Relaxed structures from a DFT study of interstitial Ta in ScAl7N8 (Cm)

They can include metastable forms and reference structures, such as a clean host or a free molecule. Learned potentials proposed many of the starting structures, and made any amorphous part.

A periodic cell (Al28N32Sc4Ta, charge +4, atomic moments summing to 0.7 μB), relaxed in r2SCAN:
65
Lattice="-5.0116 6.3218 5.4805 5.0116 6.3218 -5.4805 -5.0257 6.3218 -5.484" pbc="T T T"
Al 0.224 11.109 -8.184
N -0.683 9.467 -7.532
Al -2.431 12.625 -7.363
N -0.531 12.604 -7.373
Al -2.705 9.467 -7.143
Al -4.574 15.787 -5.63
N 1.854 6.419 -5.537
Al -0.121 6.474 -5.548
Sc 0.004 9.466 -5.524
N 2.073 9.466 -5.49
Al -0.12 12.457 -5.548
N -2.854 12.603 -5.501
Sc -4.963 12.661 -5.469
N -2.664 15.787 -5.514
Al -5.042 9.466 -5.39
N -3.105 9.466 -5.373
Al 2.551 7.898 -4.565
N -5.605 7.927 -4.517
Al -2.479 7.902 -4.486
N -0.619 7.874 -4.48
N -5.605 11.004 -4.517
Al -2.479 11.03 -4.486
N -0.619 11.057 -4.48
Al -2.368 14.12 -4.526
N -5.268 14.417 -4.508
N -5.263 17.158 -4.507
N 1.926 4.693 -2.75
Al -4.949 7.884 -2.776
N 1.947 7.857 -2.755
Al -4.949 11.046 -2.776
N -2.927 4.717 -2.725
N -3.055 7.904 -2.677
Al 0.046 7.882 -2.743
N -3.055 11.027 -2.676
Al 0.046 11.049 -2.743
Al -4.79 14.145 -2.706
N -2.929 14.215 -2.726
Al -0.041 4.751 -2.615
N -5.595 9.466 -2.063
Al -7.453 9.466 -2.014
N -0.594 6.338 -1.897
Al -7.442 12.629 -1.883
N -5.542 12.65 -1.893
N -0.595 12.593 -1.898
Al -2.381 3.143 -1.791
N -0.485 3.144 -1.781
Al -2.464 6.333 -1.813
Al -2.404 9.466 -1.793
N -0.464 9.466 -1.79
Al -2.465 12.599 -1.813
N -3.157 6.191 -0.056
Sc -5.351 9.465 -0.114
Sc -9.975 12.593 0.011
N -7.865 12.651 -0.021
N -3.083 9.465 0.103
Al -2.46 4.711 0.916
Al -3.421 7.698 0.889
Al -3.422 11.234 0.889
N -5.379 7.714 0.985
Al -7.381 11.133 0.954
N -5.38 11.217 0.984
Ta -1.556 9.469 1.525
N -3.064 4.753 2.725
N -3.084 7.918 2.73
Al -5.052 7.858 2.865

A periodic cell (Al28N32Sc4Ta, charge +5), relaxed in r2SCAN:
65
Lattice="-5.0116 6.3218 5.4805 5.0116 6.3218 -5.4805 -5.0257 6.3218 -5.484" pbc="T T T"
Al 0.001 11.079 -8.252
Al 2.445 9.495 -7.545
Al -2.511 9.466 -7.358
N -0.629 9.509 -7.449
N -0.629 12.566 -7.262
Al -2.548 12.465 -7.231
Sc 0.036 9.545 -5.557
N 2.181 9.51 -5.551
N -2.927 6.342 -5.485
Sc -5.014 6.357 -5.491
N -3 12.635 -5.459
N -3.022 15.82 -5.457
N -2.819 9.446 -5.355
Al -4.952 15.819 -5.415
Al -2.098 7.705 -4.609
Al 2.282 7.853 -4.598
Al -2.273 11.222 -4.571
Al -2.471 14.216 -4.578
N -0.262 7.815 -4.501
N -5.615 8.098 -4.468
N -5.61 10.894 -4.462
N -0.447 11.193 -4.49
N -5.608 14.316 -4.516
N -5.594 17.333 -4.524
Ta -4.016 9.297 -3.799
Al 0.001 4.748 -2.786
N -3.116 4.798 -2.781
N -2.929 7.992 -2.823
N -3.156 10.942 -2.803
N -3.121 14.196 -2.784
Al -5.008 14.276 -2.771
N 1.894 4.7 -2.735
Al 0.132 7.885 -2.679
N 2.125 7.865 -2.69
Al 0.087 11.119 -2.715
Al -5.929 7.801 -2.634
Al -5.258 11.23 -2.646
N -0.659 3.163 -1.965
N -0.594 6.337 -1.965
N -5.634 9.509 -2.018
Al -2.485 6.323 -1.866
N -0.643 12.642 -1.949
Al -2.509 12.661 -1.872
N -0.391 9.496 -1.821
Al -7.603 9.586 -1.785
Al -7.496 12.733 -1.814
N -5.582 12.758 -1.782
Al -2.25 9.499 -1.696
Al -0.923 3.196 -0.182
Sc -0.039 6.308 0.003
Al -4.936 6.373 -0.007
N -2.996 6.364 -0.027
Sc -4.99 9.475 -0.023
N -2.921 9.488 -0.003
Al -4.898 12.586 -0.009
N -2.992 12.589 -0.038
N -5.608 7.815 0.938
Al -2.438 11.028 0.95
Al -7.471 11.087 0.911
N -5.595 11.16 0.931
Al -2.569 4.83 0.967
Al -2.455 7.943 0.951
Al -5.013 7.889 2.7
N -3.02 4.818 2.772
N -3.108 7.912 2.753

A periodic cell (Al28N32Sc4Ta, charge +4, atomic moments summing to 0.7 μB), relaxed in r2SCAN:
65
Lattice="-5.0116 6.3218 5.4805 5.0116 6.3218 -5.4805 -5.0257 6.3218 -5.484" pbc="T T T"
Al 0.071 11.039 -8.14
N -0.665 9.486 -7.413
Al 2.521 9.411 -7.266
Al -2.536 9.46 -7.323
N -0.517 12.637 -7.29
Al -2.538 15.816 -7.322
Al -2.396 12.638 -7.22
N -3.014 9.513 -5.476
Sc -0.038 9.454 -5.471
N 2.041 9.477 -5.466
N -2.972 12.639 -5.467
N -3.018 15.76 -5.476
N 2.361 6.316 -5.366
Al -4.928 9.51 -5.435
Sc -5.035 12.639 -5.449
Al -4.932 15.765 -5.436
Al -2.624 7.966 -4.476
Al 2.811 8.123 -4.525
N -5.627 10.953 -4.51
Al -2.471 11.097 -4.518
N -0.598 11.136 -4.503
Al -2.471 14.181 -4.515
N -5.629 14.323 -4.509
N -0.643 7.75 -4.424
N -5.414 8.016 -4.45
N -5.418 17.258 -4.448
Ta 0.936 6.314 -4.064
N 1.859 4.795 -2.796
N 1.857 7.838 -2.798
Al 0.002 11.084 -2.755
N -3.034 4.701 -2.661
Al -4.942 7.915 -2.658
N -3.035 7.931 -2.659
Al -5.03 11.039 -2.748
N -3.119 11.067 -2.705
Al -5.028 14.235 -2.747
N -3.118 14.206 -2.701
Al -0.2 4.585 -2.577
Al -0.202 8.049 -2.576
N -0.576 6.317 -1.972
Al -7.623 12.636 -2.027
N -0.6 12.637 -1.956
N -5.679 9.467 -1.932
N -5.704 12.637 -1.943
Al -2.479 12.636 -1.867
Al -2.511 6.315 -1.809
Al -2.494 9.543 -1.782
N -0.577 3.049 -1.738
N -0.58 9.585 -1.739
Al -5.993 12.636 -0.155
Al -4.979 6.318 0.048
N -3.027 6.315 0.015
Sc -5.053 9.495 0.008
N -2.975 9.476 0.017
N -7.882 12.639 -0.032
Sc -0.021 12.634 -0.018
Al -2.48 4.731 0.918
Al -2.482 7.9 0.919
N -5.611 7.817 0.979
Al -2.205 10.831 0.957
Al -7.642 10.987 1.002
N -5.657 11.201 1.056
N -3.126 4.701 2.71
Al -5.01 7.87 2.727
N -3.126 7.93 2.713

A periodic cell (Al28N32Sc4Ta, charge +1, atomic moments summing to 1.3 μB), relaxed in r2SCAN:
65
Lattice="-5.0116 6.3218 5.4805 5.0116 6.3218 -5.4805 -5.0257 6.3218 -5.484" pbc="T T T"
Al 0.039 11.026 -8.219
N -0.668 9.395 -7.434
N -0.614 12.601 -7.393
Al -2.51 12.645 -7.299
Al -2.662 9.5 -7.092
Al -4.663 15.928 -5.607
N -2.736 15.906 -5.554
N -2.921 6.346 -5.47
N 1.95 6.395 -5.463
N 2.079 9.448 -5.457
Sc 0.005 9.492 -5.476
Al -0.228 12.476 -5.544
N -2.949 12.638 -5.473
Sc -4.993 6.288 -5.423
Al 0.011 6.365 -5.42
Al -5.044 9.512 -5.39
N -3.116 9.496 -5.322
N -0.598 7.848 -4.472
Al -2.475 7.901 -4.482
Al 2.561 7.921 -4.516
N -5.604 7.972 -4.492
N -5.621 11.028 -4.473
Al -2.548 11.096 -4.466
Al -2.793 14.243 -4.518
N -5.666 17.183 -4.535
N -0.692 11.076 -4.443
N -4.701 14.542 -4.382
N -3.08 4.671 -2.781
N 1.951 4.707 -2.712
Al 0.035 4.781 -2.663
Al -4.98 7.893 -2.737
N -3.079 7.89 -2.677
Al 0.019 7.879 -2.714
N 1.923 7.893 -2.72
Al -4.958 11.046 -2.725
Al 0.039 11.074 -2.737
N -3.066 11.043 -2.647
N -2.825 14.205 -2.594
Al -4.695 14.154 -2.545
Al -7.446 9.501 -1.952
N -5.595 9.468 -2.003
Al -2.541 6.262 -1.868
N -0.647 6.333 -1.887
N -0.557 12.599 -1.865
Al -2.378 3.181 -1.771
N -0.49 3.194 -1.773
Al -2.437 9.453 -1.753
N -0.489 9.479 -1.802
N -5.498 12.627 -1.791
Al -2.413 12.589 -1.776
Al -7.428 12.672 -1.835
N -3.308 5.993 -0.166
Sc -5.214 9.509 -0.012
N -3.077 9.503 0.046
Sc -0.241 6.502 0.114
Al -3.29 7.555 0.781
Al -2.48 4.697 0.934
Al -2.644 11.18 0.893
N -5.265 7.711 0.975
Al -7.387 11.148 0.953
N -5.526 11.214 1.052
Ta -1.579 8.976 1.588
N -3.066 4.782 2.738
Al -5.048 7.883 2.835
N -3.124 7.935 2.867

A periodic cell (Al28N32Sc4Ta, charge -1, atomic moments summing to 1.3 μB), relaxed in r2SCAN:
65
Lattice="-5.0116 6.3218 5.4805 5.0116 6.3218 -5.4805 -5.0257 6.3218 -5.484" pbc="T T T"
Al 0.012 11.006 -8.227
N -0.651 9.437 -7.475
Al -2.497 9.458 -7.393
Al -2.556 12.616 -7.396
N -0.632 12.592 -7.362
N -2.979 9.48 -5.553
N 2.029 6.348 -5.458
Al -4.884 9.418 -5.461
N 2.158 9.545 -5.465
Sc -0.002 9.602 -5.544
N -2.904 12.661 -5.506
N -3.156 15.819 -5.479
Al -0.743 12.829 -5.353
Al -2.378 7.938 -4.678
N -0.504 7.842 -4.582
Al 2.63 7.93 -4.57
N -5.535 7.962 -4.499
Al -2.599 11.048 -4.513
N -5.544 14.254 -4.522
Al -2.769 14.29 -4.462
N -5.543 17.304 -4.507
N -5.298 10.839 -4.376
N -0.716 11.182 -4.44
N -2.984 7.996 -2.906
Al 0.205 7.981 -2.859
N -2.991 4.737 -2.789
Al 0.134 4.685 -2.848
N 1.994 4.694 -2.804
N 2.056 7.939 -2.777
Al 0.069 11.091 -2.756
Al -4.92 7.862 -2.704
N -3.016 11.064 -2.662
Al -5.029 14.189 -2.716
Al -4.872 10.988 -2.603
N -3.167 14.244 -2.604
Al -2.056 6.469 -2.351
N -0.246 6.353 -2.17
N -5.575 9.417 -1.855
Al -2.348 9.485 -1.865
N -0.458 9.468 -1.894
N -0.578 12.636 -1.91
Al -2.352 3.145 -1.839
N -0.451 3.178 -1.799
Al -7.425 12.625 -1.845
N -5.528 12.595 -1.825
Al -2.465 12.656 -1.821
Al -7.464 9.433 -1.75
Ta -3.418 5.565 -0.61
Sc -0.264 6.205 -0.091
N -3.979 7.249 0.03
Sc -4.832 9.254 0.047
Al -0.049 9.473 -0.016
N -2.726 9.554 -0.045
Sc -9.941 12.626 0.003
N -7.875 12.637 -0.015
Al -4.935 12.619 0.01
Al -2.466 7.874 0.893
Al -7.411 11.008 0.856
N -5.531 11.075 0.897
Al -2.38 11.079 0.902
Al -2.127 4.551 1.236
N -5.994 8.006 1.212
Al -4.994 7.874 2.747
N -3.071 7.865 2.744
N -3.016 4.684 2.876

A periodic cell (Al28N32Sc4Ta, charge -1), relaxed in r2SCAN:
65
Lattice="-5.0116 6.3218 5.4805 5.0116 6.3218 -5.4805 -5.0257 6.3218 -5.484" pbc="T T T"
Al 0.013 11.034 -8.199
Al -2.491 9.472 -7.389
N -0.636 9.456 -7.446
Al -2.565 12.626 -7.403
N -0.662 12.629 -7.388
N -3.005 9.489 -5.575
N -2.858 6.321 -5.483
N 2.022 6.339 -5.459
Al -4.9 9.418 -5.478
N 2.205 9.533 -5.491
Sc 0.043 9.648 -5.519
N -2.937 12.651 -5.521
N -3.144 15.804 -5.465
Al -0.689 12.764 -5.393
Al -2.374 7.969 -4.704
N -0.496 7.869 -4.597
Al 2.623 7.917 -4.575
N -5.549 7.964 -4.513
Al -2.637 11.044 -4.514
N -5.537 14.276 -4.502
Al -2.742 14.259 -4.478
N -5.538 17.308 -4.492
N -5.292 10.836 -4.377
N -0.762 11.161 -4.419
Al 0.121 4.692 -2.851
N -3.003 8.049 -2.948
Al 0.179 7.978 -2.853
N -2.98 4.716 -2.771
N 1.983 4.702 -2.805
N 2.03 7.945 -2.781
Al -4.932 7.877 -2.725
Al 0.057 11.09 -2.749
Al -5.022 14.203 -2.701
Al -4.875 10.993 -2.598
N -3.026 11.065 -2.65
N -3.157 14.22 -2.626
Al -2.126 6.509 -2.408
N -0.308 6.349 -2.176
Al -2.362 3.104 -1.865
N -5.584 9.42 -1.856
Al -2.354 9.491 -1.859
N -0.465 9.468 -1.877
N -0.576 12.639 -1.903
N -0.465 3.174 -1.823
Al -7.425 12.627 -1.838
N -5.53 12.603 -1.824
Al -2.463 12.647 -1.817
Al -7.474 9.422 -1.734
Ta -3.251 5.569 -0.564
Sc -0.256 6.237 -0.071
N -3.918 7.198 0.004
Sc -4.839 9.242 0.042
N -2.741 9.545 -0.032
Al -0.033 9.48 -0.002
Sc -9.938 12.627 0.008
Al -4.942 12.623 0.009
Al -2.44 7.884 0.914
Al -7.415 11.004 0.862
N -5.535 11.067 0.89
Al -2.382 11.077 0.908
N -5.959 7.947 1.175
Al -2.132 4.52 1.294
Al -4.989 7.866 2.739
N -3.065 7.872 2.748
N -3.028 4.678 2.915

A periodic cell (Al56N64Sc8Ta, charge +3, atomic moments summing to 1.4 μB), relaxed in r2SCAN:
129
Lattice="-10.0372 -6.3218 -0.0035 10.0372 -6.3218 0.0035 0.0141 -6.3218 10.9645" pbc="T T T"
Al 0.022 -9.483 0.013
N 1.983 -9.483 0.005
Sc 0.007 -6.304 0
Sc 0.007 -0.019 0
N 2.359 -3.16 0.086
Al -2.483 -11.031 0.934
Al 2.564 -11.042 0.934
Al -2.483 -7.935 0.934
Al 2.565 -7.924 0.934
Al -7.294 -7.728 0.882
Al 2.743 -4.916 0.885
N -0.588 -10.987 0.974
N -0.588 -7.979 0.973
N 4.472 -7.835 0.976
Al 7.45 -7.821 1.004
N -5.486 -7.75 0.993
N 4.551 -4.894 0.997
N -5.565 -4.808 0.972
Al -2.588 -4.823 1
N -0.669 -4.627 1.044
N -0.668 -1.696 1.044
Ta 0.892 -3.162 1.528
Al 0.025 -11.003 2.734
N 1.934 -11.046 2.742
Al 0.025 -7.962 2.734
N -8.16 -7.928 2.699
N 1.934 -7.921 2.741
N 1.877 -4.716 2.702
Al -4.96 -11.087 2.756
N -3.077 -11.065 2.757
Al -4.96 -7.879 2.757
N -3.077 -7.901 2.757
Al 5.012 -7.882 2.765
N 6.945 -7.868 2.798
Al -5.025 -4.761 2.761
N -3.092 -4.775 2.794
Al -0.171 -14.055 2.892
Al -0.172 -4.911 2.892
N -0.633 -9.483 3.544
N -5.68 -6.335 3.532
N 4.357 -6.308 3.535
N -0.601 -3.161 3.48
Al 2.488 -12.615 3.647
N -5.547 -9.482 3.646
Al -2.507 -9.483 3.645
Al 2.488 -6.351 3.647
Al -2.5 -12.586 3.702
N -0.582 -12.532 3.734
Al -7.413 -9.483 3.734
Al 2.569 -9.483 3.67
N 4.491 -9.482 3.67
Al 7.478 -9.483 3.659
Al -2.5 -6.38 3.701
N -0.582 -6.433 3.733
N -2.993 -12.647 5.492
N 1.969 -12.64 5.491
Sc 4.974 -12.641 5.485
N -8.014 -9.483 5.48
Al -4.986 -9.482 5.512
N -3.043 -9.483 5.494
Sc -0.026 -9.483 5.487
N 2.047 -9.483 5.483
Al 5.043 -9.482 5.523
N 7.019 -9.482 5.499
Sc 9.997 -9.482 5.502
N -2.993 -6.318 5.492
N 1.969 -6.325 5.49
Sc 4.974 -6.324 5.485
Al 0.029 -12.617 5.561
Al 0.029 -6.348 5.561
Al -2.48 -14.203 6.433
Al 2.526 -14.236 6.427
Al -7.511 -11.051 6.424
Al -2.486 -11.088 6.407
Al 7.558 -11.084 6.436
N -5.638 -10.962 6.447
Al 2.541 -11.035 6.436
N -5.638 -8.003 6.447
Al -2.486 -7.877 6.407
Al 2.541 -7.929 6.436
N -0.591 -14.124 6.471
N -0.606 -11.15 6.486
N 4.422 -10.968 6.472
N 4.422 -7.997 6.472
N -0.607 -7.815 6.486
N -0.591 -4.841 6.47
Al -4.971 -14.243 8.216
N -3.07 -14.238 8.236
Al 0.024 -14.207 8.239
N 1.932 -14.209 8.231
Al 4.998 -14.223 8.203
N -8.105 -11.078 8.227
Al -5.04 -11.064 8.199
N -3.141 -11.087 8.197
Al 0.02 -11.082 8.225
Al 5.067 -11.044 8.22
N 6.968 -11.05 8.239
N -3.141 -7.879 8.197
Al 0.02 -7.884 8.225
Al 0.024 -4.758 8.239
N 1.924 -11.06 8.261
N 1.924 -7.905 8.261
Al -2.586 -9.483 8.927
N -0.623 -12.634 9.047
N -5.639 -9.483 9.018
N -0.665 -9.483 9.027
N 4.434 -9.483 9.004
N -0.622 -6.331 9.046
Al -2.443 -15.805 9.139
N -0.522 -15.804 9.142
Al 2.501 -15.805 9.113
N -5.545 -12.651 9.131
Al -7.455 -12.638 9.112
Al -2.508 -12.65 9.102
Al 2.583 -12.649 9.115
N 4.493 -12.636 9.134
Al 7.53 -12.638 9.105
Al 2.568 -9.483 9.114
Al -0.939 -9.483 10.811
N 2.097 -12.688 10.945
N -7.941 -12.599 10.942
Al -4.942 -12.617 10.949
Sc -4.985 -9.483 10.924
N -2.831 -9.483 10.929
N -2.96 -15.805 10.957
Al 5.096 -12.671 10.953
N -3.014 -12.648 10.962
N 7.024 -12.64 10.965
Sc 4.985 -9.483 10.957

A periodic cell (Al56N64Sc8Ta, charge +1, atomic moments summing to 1.3 μB), relaxed in r2SCAN:
129
Lattice="-10.0372 -6.3218 -0.0035 10.0372 -6.3218 0.0035 0.0141 -6.3218 10.9645" pbc="T T T"
N -2.991 -9.483 0.009
Al 0.003 -9.482 0.023
N 1.962 -9.483 0.005
Sc 0.032 -6.228 0.03
Sc 4.893 -3.161 0.024
Sc 0.03 -0.092 0.03
N 2.58 -3.161 0.126
Al -2.494 -11.043 0.93
Al 2.554 -11.031 0.935
Al -2.494 -7.922 0.93
Al 2.555 -7.934 0.935
Al -7.299 -7.73 0.906
Al 2.739 -4.914 0.909
N -0.591 -11.002 0.968
N -0.591 -7.962 0.967
N 4.459 -7.859 0.984
Al 7.444 -7.837 1.014
N -5.475 -7.711 1.017
N 4.563 -4.932 1.02
N -5.579 -4.785 0.981
Al -2.594 -4.807 1.011
N -0.757 -4.68 1.12
N -0.756 -1.642 1.119
Ta 0.853 -3.161 1.374
Al 0.009 -11.017 2.731
N 1.923 -11.038 2.748
N -8.16 -7.887 2.711
Al 0.009 -7.947 2.731
N 1.923 -7.928 2.747
N 1.878 -4.758 2.714
Al -4.965 -11.1 2.766
N -3.076 -11.073 2.769
Al 4.993 -11.073 2.774
Al -4.966 -7.866 2.767
N -3.077 -7.892 2.769
Al 4.994 -7.892 2.774
N 6.901 -7.879 2.812
N -3.137 -4.764 2.809
Al -0.121 -14.066 2.88
Al -0.121 -4.899 2.881
N -0.638 -9.482 3.541
N -0.6 -3.16 3.498
Al 2.477 -12.619 3.645
N -5.568 -9.483 3.634
Al -2.513 -9.483 3.642
N -5.689 -6.322 3.551
Al 2.477 -6.347 3.644
N 4.349 -6.322 3.554
Al -2.499 -12.61 3.698
N -0.583 -12.547 3.744
Al -7.47 -9.483 3.66
Al 2.544 -9.483 3.68
N 4.457 -9.482 3.689
Al 7.488 -9.483 3.654
Al -2.499 -6.355 3.697
N -0.584 -6.418 3.744
N -3.001 -12.652 5.495
N 1.96 -12.634 5.5
Sc 4.967 -12.64 5.493
N -8.024 -9.483 5.455
Al -5.014 -9.483 5.495
N -3.058 -9.483 5.493
Sc -0.044 -9.483 5.492
N 2.029 -9.483 5.498
Al 5.033 -9.482 5.528
N 7.009 -9.482 5.506
Sc 9.988 -9.483 5.501
N -3.001 -6.313 5.495
N 1.96 -6.331 5.5
Sc 4.967 -6.326 5.493
Al 0.02 -12.625 5.557
Al 0.019 -6.341 5.557
Al -2.484 -14.204 6.441
Al 2.506 -14.241 6.417
Al -2.497 -11.091 6.41
Al 7.553 -11.083 6.444
Al -7.531 -11.046 6.414
N -5.658 -10.959 6.443
N -5.658 -8.006 6.443
Al -2.497 -7.875 6.41
N -0.598 -14.125 6.484
N -0.618 -11.162 6.474
Al 2.528 -11.034 6.454
N 4.41 -10.967 6.48
N 4.41 -7.998 6.48
Al 2.527 -7.932 6.454
N -0.618 -7.803 6.474
N -0.598 -4.84 6.483
Al -4.977 -14.245 8.227
N -3.076 -14.234 8.242
N 1.919 -14.211 8.23
Al 4.976 -14.221 8.2
N -8.118 -11.076 8.226
Al -5.061 -11.067 8.196
N -3.174 -11.098 8.188
Al -0.002 -11.073 8.223
N 6.962 -11.053 8.246
Al 5.06 -11.042 8.23
N -3.175 -7.868 8.188
Al -0.002 -7.892 8.223
Al 0.007 -14.198 8.258
N 1.909 -11.054 8.277
N 1.909 -7.911 8.277
Al 0.007 -4.766 8.258
Al -2.629 -9.483 8.921
N -0.766 -9.482 8.905
N -5.655 -9.483 9.016
N 4.438 -9.482 8.998
N -0.538 -15.804 9.149
Al 2.485 -15.805 9.121
Al -7.466 -12.639 9.121
N -5.557 -12.648 9.128
Al -2.519 -12.641 9.118
N -0.635 -12.622 9.062
Al 2.572 -12.648 9.125
N 4.48 -12.638 9.131
Al 7.518 -12.647 9.12
N -0.635 -6.343 9.062
Al -2.464 -15.804 9.161
Al 2.555 -9.483 9.178
Al -0.846 -9.483 10.735
N 2.131 -12.708 10.948
N -7.907 -12.579 10.945
Sc -4.969 -9.483 10.923
N -2.821 -9.483 10.903
Al 5.079 -12.686 10.962
N 6.995 -12.652 10.965
Al -4.959 -12.601 10.959
N -3.043 -12.636 10.962

A periodic cell (Al56N64Sc8Ta, charge -1, atomic moments summing to 1.3 μB), relaxed in r2SCAN:
129
Lattice="-10.0372 -6.3218 -0.0035 10.0372 -6.3218 0.0035 0.0141 -6.3218 10.9645" pbc="T T T"
Al 0.014 -9.492 0.002
Sc -5.078 -9.396 -0.002
N -2.929 -9.421 0.009
N -7.904 -6.286 0.008
Al 5.02 -6.339 0.03
N 6.991 -6.278 0.012
Sc -4.92 -3.331 0.049
Al -0.052 -3.183 0.006
N 1.916 -3.176 0.004
Al -5.778 -6.118 0.181
Al -2.494 -11.028 0.924
Al 2.528 -7.887 0.913
Al 7.582 -7.858 0.934
Al 2.502 -4.793 0.911
Al -2.547 -4.731 0.902
N -0.588 -10.991 0.985
Al -7.62 -7.956 0.998
N 4.429 -7.849 0.957
N 4.406 -4.829 0.968
N -0.632 -4.674 0.961
N -0.549 -1.641 0.983
Al 2.278 -10.932 1.062
N -0.42 -8.097 1.094
N -5.777 -7.787 1.075
Al -2.249 -8.03 1.236
N -6 -4.62 1.251
N -3.092 -11.066 2.745
Al 5.016 -7.89 2.721
N 6.939 -7.884 2.74
Al 5.024 -4.754 2.723
Al 0.004 -4.745 2.705
N 1.916 -4.734 2.745
Al 4.991 -11.065 2.8
Al -0.076 -11.05 2.793
N -8.167 -7.923 2.806
Al -5.023 -7.872 2.767
Al 0.11 -7.936 2.814
N 1.989 -7.926 2.786
Al 10.017 -7.926 2.765
N -3.131 -4.748 2.766
N 1.787 -11.039 2.879
N -3.119 -7.918 2.891
N 4.397 -6.313 3.544
N -0.663 -3.185 3.517
Al -2.484 -12.654 3.639
N -0.681 -9.472 3.576
Al 7.492 -9.489 3.618
N -5.684 -6.322 3.585
Al 2.519 -6.314 3.638
N -0.582 -12.664 3.669
Al 2.469 -12.641 3.66
Al -7.472 -9.499 3.651
N -5.563 -9.493 3.668
Al -2.551 -9.495 3.694
Al 2.594 -9.488 3.681
N 4.497 -9.458 3.718
Al -2.456 -6.303 3.66
N -0.528 -6.327 3.661
Sc -0.002 -3.183 5.436
Al 0.035 -12.651 5.495
N 1.984 -12.656 5.518
N -2.963 -12.638 5.463
N -7.966 -9.498 5.475
Al -5.007 -9.499 5.521
N -3.068 -9.461 5.495
Sc 0.019 -9.467 5.467
N 2.08 -9.484 5.497
Al 5.057 -9.481 5.526
N 7.003 -9.482 5.487
Sc -5.011 -6.341 5.494
N -2.948 -6.303 5.487
Al 0.022 -6.314 5.504
N 1.983 -6.322 5.499
Sc 4.998 -6.324 5.489
Al -2.464 -11.026 6.324
Al 2.583 -14.258 6.418
Al -2.465 -14.227 6.368
N -0.58 -14.157 6.427
Al -7.475 -11.052 6.43
N -0.58 -11.142 6.414
Al 2.594 -11.052 6.413
Al 7.558 -11.066 6.431
Al -2.481 -7.875 6.42
Al 2.551 -7.92 6.425
N -5.597 -10.984 6.5
N 4.468 -10.981 6.468
N -5.585 -8.014 6.485
N 4.427 -8.003 6.475
N -0.598 -7.802 6.453
N -0.595 -4.829 6.462
N -3.021 -10.974 8.096
Al 0.164 -11.008 8.139
Al 0.143 -14.26 8.155
N 2.015 -14.266 8.216
N -3.058 -14.21 8.179
N -8.123 -11.073 8.222
N 2.018 -11.054 8.202
Al 5.028 -11.069 8.249
N 6.953 -11.029 8.247
Al 5 -7.962 8.24
N -3.078 -7.89 8.224
Al 0.004 -7.881 8.209
N 1.897 -7.905 8.22
Al 0.021 -4.753 8.213
Al -4.937 -11.094 8.282
Al -4.994 -7.949 8.264
Al -2.1 -12.5 8.662
N -0.304 -12.62 8.823
N 4.354 -9.523 9.022
N -0.629 -6.314 9.021
Al -2.407 -15.795 9.123
N -0.514 -15.795 9.115
Al 2.554 -15.834 9.141
Al -7.527 -12.657 9.057
N -5.663 -12.688 9.098
Al 2.535 -12.658 9.15
N 4.48 -12.664 9.148
Al 7.514 -12.631 9.129
N -5.603 -9.528 9.075
Al -2.418 -9.458 9.115
N -0.498 -9.487 9.094
Al 2.494 -9.484 9.126
Ta -3.493 -13.389 10.346
N 1.911 -15.778 10.936
Sc -0.254 -12.722 10.901
Sc -10.007 -12.64 10.94
N -2.812 -9.359 10.933
N 1.986 -12.66 10.951
N -4.016 -11.673 10.954
